Relaxed structures: Pm-3m LaB6(111) on F-43m GaAs(110)

4 cells of LaB6(111) on 5 of GaAs(110), with [10-1] along [001]; the film is strained by −1.7% and −3.7% in the plane and +2.1% along its normal. The learned potential PET-MAD placed the film on the substrate, for up to three pairs of terminations. DFT then relaxed up to 6 Å on each side of the interface, with the rest of the substrate held and the rest of the film rigid, and the same atoms of each slab alone.

The interface (60 As, 120 B, 60 Ga and 20 La atoms), relaxed in r2SCAN+rVV10:
260
Lattice="0 5.6497 0 -19.9747 0 0 0 0 48" pbc="T T F"
As -15.988 1.229 6.578
As -11.993 1.229 6.578
As -7.998 1.229 6.578
As -4.003 1.229 6.578
As -0.008 1.229 6.578
Ga -17.985 2.421 7.247
Ga -13.99 2.421 7.247
Ga -9.995 2.421 7.247
Ga -6 2.421 7.247
Ga -2.005 2.421 7.247
Ga -15.981 0.015 8.732
Ga -11.986 0.015 8.732
Ga -7.991 0.015 8.732
Ga -3.996 0.015 8.732
Ga -0.001 0.015 8.732
As -17.98 4.246 8.831
As -13.985 4.246 8.831
As -9.99 4.246 8.831
As -5.995 4.246 8.831
As -2 4.246 8.831
As -15.981 1.387 10.797
As -11.986 1.387 10.797
As -7.991 1.387 10.797
As -3.996 1.387 10.797
As -0.001 1.387 10.797
Ga -17.977 2.811 10.829
Ga -13.982 2.811 10.829
Ga -9.987 2.811 10.829
Ga -5.992 2.811 10.829
Ga -1.998 2.811 10.829
Ga -15.98 0 12.811
Ga -11.985 0 12.811
Ga -7.99 0 12.811
Ga -3.995 0 12.811
Ga 0 0 12.811
As -17.977 4.237 12.811
As -13.982 4.237 12.811
As -9.987 4.237 12.811
As -5.992 4.237 12.811
As -1.997 4.237 12.811
As -15.98 1.412 14.808
As -11.985 1.412 14.808
As -7.99 1.412 14.808
As -3.995 1.412 14.808
As 0 1.412 14.808
Ga -17.977 2.825 14.808
Ga -13.982 2.825 14.808
Ga -9.987 2.825 14.808
Ga -5.992 2.825 14.808
Ga -1.997 2.825 14.808
Ga -15.98 0 16.806
Ga -11.985 0 16.806
Ga -7.99 0 16.806
Ga -3.995 0 16.806
Ga 0 0 16.806
As -17.977 4.237 16.806
As -13.982 4.237 16.806
As -9.987 4.237 16.806
As -5.992 4.237 16.806
As -1.997 4.237 16.806
As -15.98 1.412 18.803
As -11.985 1.412 18.803
As -7.99 1.412 18.803
As -3.995 1.412 18.803
As 0 1.412 18.803
Ga -17.977 2.825 18.803
Ga -13.982 2.825 18.803
Ga -9.987 2.825 18.803
Ga -5.992 2.825 18.803
Ga -1.997 2.825 18.803
Ga -15.98 0 20.8
Ga -11.985 0 20.8
Ga -7.99 0 20.8
Ga -3.995 0 20.8
Ga 0 0 20.8
As -17.977 4.237 20.8
As -13.982 4.237 20.8
As -9.987 4.237 20.8
As -5.992 4.237 20.8
As -1.997 4.237 20.8
As -15.98 1.412 22.798
As -11.985 1.412 22.798
As -7.99 1.412 22.798
As -3.995 1.412 22.798
As 0 1.412 22.798
Ga -17.977 2.825 22.798
Ga -13.982 2.825 22.798
Ga -9.987 2.825 22.798
Ga -5.992 2.825 22.798
Ga -1.997 2.825 22.798
As -17.974 4.305 24.743
Ga -12.001 5.566 24.747
Ga -15.963 0.006 24.788
Ga -3.993 0.005 24.795
Ga -0.002 0.082 24.845
As -13.991 4.193 24.798
As -9.982 4.19 24.809
As -6.004 4.246 24.786
As -1.982 4.287 24.82
Ga -7.984 5.636 24.803
Ga -10.061 2.54 26.627
As -3.995 1.576 26.692
As -12.053 1.206 26.8
As -15.978 1.399 26.784
As -19.933 1.649 26.772
Ga -13.975 2.734 26.767
Ga -6.049 2.884 26.805
Ga -17.874 2.964 26.753
As -7.978 1.319 26.863
Ga -2.005 3.003 26.918
Ga -19.864 0.146 28.645
As -9.959 3.775 28.693
Ga -4.296 0.495 28.777
As -13.973 4.011 28.846
As -17.908 4.298 28.78
As -5.977 4.296 28.815
Ga -11.759 5.454 28.831
Ga -8.169 5.454 28.847
Ga -15.93 0.143 28.9
As -1.961 4.545 28.898
B -15.679 1.491 30.614
B -5.729 3.255 30.625
B -10.83 0.4 30.739
B -14.249 2.498 30.721
B -10.62 4.348 30.739
B -5.688 1.558 30.811
B -0.852 4.406 30.795
B -9.249 5.402 30.814
B -0.65 0.454 30.888
B -4.28 2.352 30.89
B -15.796 3.103 30.936
B -19.293 5.181 30.867
La -18.576 2.441 31.218
La -8.566 2.409 31.185
La -13.6 5.279 31.444
La -3.595 5.184 31.49
B -12.917 2.457 31.748
B -16.377 0.429 31.753
B -6.393 0.419 31.771
B -11.427 1.528 31.777
B -1.406 1.577 31.784
B -2.929 2.396 31.819
B -11.375 3.267 31.757
B -16.421 4.317 31.839
B -6.399 4.331 31.787
B -17.918 5.219 31.8
B -7.933 5.249 31.812
B -1.429 3.294 31.857
B -17.396 0.472 33.225
B -7.376 0.454 33.232
B -12.444 1.586 33.221
B -10.898 2.39 33.217
B -12.377 3.309 33.214
B -7.421 4.356 33.232
B -15.904 5.245 33.25
B -2.391 1.514 33.256
B -0.915 2.425 33.267
B -2.453 3.236 33.282
B -17.427 4.39 33.252
B -5.905 5.196 33.252
La -10.221 5.242 33.605
La -15.239 2.412 33.735
La -0.262 5.248 33.719
La -5.248 2.377 33.75
B -9.592 2.396 34.245
B -3.086 0.427 34.281
B -13.086 0.479 34.276
B -8.074 1.541 34.263
B -18.069 1.558 34.26
B -19.583 2.416 34.273
B -18.079 3.288 34.284
B -8.087 3.272 34.269
B -3.099 4.342 34.307
B -13.06 4.392 34.257
B -14.592 5.238 34.269
B -4.606 5.215 34.279
B -4.101 0.448 35.71
B -14.09 0.454 35.705
B -19.081 1.547 35.702
B -9.095 1.536 35.69
B -17.569 2.41 35.707
B -7.588 2.407 35.706
B -19.083 3.277 35.708
B -9.106 3.27 35.692
B -14.077 4.368 35.697
B -4.105 4.368 35.719
B -12.574 5.243 35.706
B -2.593 5.225 35.723
La -11.929 2.409 36.224
La -1.942 2.409 36.224
La -16.923 5.234 36.224
La -6.936 5.234 36.224
B -19.743 0.442 36.725
B -9.755 0.442 36.725
B -14.772 1.556 36.716
B -4.785 1.556 36.716
B -16.26 2.39 36.718
B -6.272 2.39 36.718
B -14.749 3.266 36.725
B -4.762 3.266 36.725
B -19.766 4.381 36.716
B -9.779 4.381 36.716
B -11.266 5.215 36.718
B -1.279 5.215 36.718
B -10.771 0.443 38.163
B -0.783 0.443 38.163
B -15.765 1.545 38.169
B -5.778 1.545 38.169
B -14.259 2.407 38.171
B -4.272 2.407 38.171
B -15.764 3.268 38.163
B -5.777 3.268 38.163
B -10.771 4.37 38.169
B -0.784 4.37 38.169
B -19.253 5.231 38.171
B -9.266 5.231 38.171
La -18.589 2.404 38.657
La -8.602 2.404 38.657
La -13.596 5.228 38.657
La -3.608 5.228 38.657
B -16.44 0.433 39.18
B -6.453 0.433 39.18
B -11.445 1.552 39.177
B -1.458 1.552 39.177
B -12.937 2.404 39.173
B -2.949 2.404 39.173
B -11.446 3.258 39.18
B -1.459 3.258 39.18
B -16.439 4.377 39.177
B -6.451 4.377 39.177
B -17.93 5.228 39.173
B -7.943 5.228 39.173
B -17.432 0.42 40.655
B -7.444 0.42 40.655
B -12.438 1.558 40.651
B -2.45 1.558 40.651
B -10.966 2.404 40.658
B -0.978 2.404 40.658
B -12.438 3.245 40.655
B -2.451 3.245 40.655
B -17.431 4.383 40.651
B -7.444 4.383 40.651
B -15.959 5.229 40.658
B -5.972 5.229 40.658
La -15.281 2.401 41.022
La -5.294 2.401 41.022
La -10.288 5.226 41.022
La -0.3 5.226 41.022
B -13.162 0.373 41.459
B -3.174 0.373 41.459
B -18.16 1.607 41.457
B -8.173 1.607 41.457
B -19.544 2.404 41.452
B -9.557 2.404 41.452
B -18.155 3.198 41.459
B -8.168 3.198 41.459
B -13.166 4.431 41.457
B -3.179 4.431 41.457
B -14.551 5.229 41.452
B -4.563 5.229 41.452

The strained slab of Pm-3m LaB6(111) alone (120 B and 20 La atoms), relaxed in r2SCAN+rVV10:
140
Lattice="0 5.6497 0 -19.9747 0 0 0 0 24" pbc="T T F"
B -10.786 0.024 6.699
B -0.799 0.024 6.699
B -15.78 1.247 6.699
B -5.792 1.247 6.699
B -14.391 2.048 6.703
B -4.404 2.048 6.703
B -15.78 2.849 6.699
B -5.792 2.849 6.699
B -10.786 4.072 6.699
B -0.799 4.072 6.699
B -19.385 4.873 6.703
B -9.397 4.873 6.703
La -18.667 2.048 7.184
La -8.68 2.048 7.184
La -13.674 4.873 7.184
La -3.686 4.873 7.184
B -16.498 0.082 7.562
B -6.511 0.082 7.562
B -11.505 1.189 7.563
B -1.517 1.189 7.563
B -13.001 2.048 7.554
B -3.014 2.048 7.554
B -11.505 2.907 7.562
B -1.517 2.907 7.562
B -16.498 4.014 7.563
B -6.511 4.014 7.563
B -17.994 4.873 7.554
B -8.007 4.873 7.554
B -17.508 0.09 9.013
B -7.521 0.09 9.013
B -12.514 1.182 9.013
B -2.527 1.182 9.014
B -11.002 2.048 9.02
B -1.014 2.048 9.02
B -12.514 2.915 9.013
B -2.527 2.915 9.013
B -17.508 4.007 9.013
B -7.521 4.007 9.014
B -15.995 4.873 9.02
B -6.008 4.873 9.02
La -15.348 2.048 9.566
La -5.361 2.048 9.566
La -10.354 4.873 9.566
La -0.367 4.873 9.566
B -13.18 0.095 10.057
B -3.192 0.095 10.057
B -18.174 1.178 10.055
B -8.187 1.178 10.055
B -19.692 2.048 10.051
B -9.704 2.048 10.051
B -18.174 2.919 10.057
B -8.186 2.919 10.057
B -13.18 4.003 10.055
B -3.193 4.003 10.055
B -14.698 4.873 10.051
B -4.71 4.873 10.051
B -14.194 0.091 11.486
B -4.207 0.091 11.486
B -19.186 1.182 11.484
B -9.199 1.182 11.484
B -17.674 2.047 11.491
B -7.687 2.047 11.491
B -19.188 2.916 11.486
B -9.201 2.916 11.486
B -14.192 4.006 11.484
B -4.205 4.006 11.484
B -12.68 4.872 11.491
B -2.693 4.872 11.491
La -12.033 2.049 12.012
La -2.045 2.049 12.012
La -17.026 4.873 12.012
La -7.039 4.873 12.012
B -19.846 0.081 12.512
B -9.859 0.081 12.512
B -14.876 1.195 12.503
B -4.888 1.195 12.503
B -16.363 2.03 12.506
B -6.376 2.03 12.506
B -14.852 2.906 12.512
B -4.865 2.906 12.512
B -19.869 4.02 12.503
B -9.882 4.02 12.503
B -11.369 4.855 12.506
B -1.382 4.855 12.506
B -10.874 0.083 13.95
B -0.887 0.083 13.95
B -15.868 1.185 13.957
B -5.881 1.185 13.957
B -14.363 2.046 13.958
B -4.375 2.046 13.958
B -15.868 2.908 13.95
B -5.88 2.908 13.95
B -10.875 4.01 13.957
B -0.887 4.01 13.957
B -19.356 4.871 13.958
B -9.369 4.871 13.958
La -18.693 2.043 14.444
La -8.705 2.043 14.444
La -13.699 4.868 14.444
La -3.712 4.868 14.444
B -16.543 0.073 14.967
B -6.556 0.073 14.967
B -11.548 1.191 14.964
B -1.561 1.191 14.964
B -13.04 2.043 14.96
B -3.053 2.043 14.96
B -11.55 2.898 14.967
B -1.562 2.898 14.967
B -16.542 4.016 14.964
B -6.554 4.016 14.964
B -18.034 4.868 14.96
B -8.046 4.868 14.96
B -17.535 0.06 16.442
B -7.548 0.06 16.442
B -12.541 1.198 16.438
B -2.554 1.198 16.438
B -11.069 2.044 16.446
B -1.082 2.044 16.446
B -12.541 2.885 16.442
B -2.554 2.885 16.442
B -17.535 4.022 16.438
B -7.547 4.022 16.438
B -16.063 4.869 16.446
B -6.075 4.869 16.446
La -15.385 2.04 16.81
La -5.397 2.04 16.81
La -10.391 4.865 16.81
La -0.404 4.865 16.81
B -13.265 0.013 17.247
B -3.278 0.013 17.247
B -18.263 1.246 17.244
B -8.276 1.246 17.244
B -19.648 2.044 17.24
B -9.66 2.044 17.24
B -18.259 2.838 17.247
B -8.271 2.838 17.247
B -13.27 4.071 17.244
B -3.282 4.071 17.244
B -14.654 4.869 17.24
B -4.667 4.869 17.24
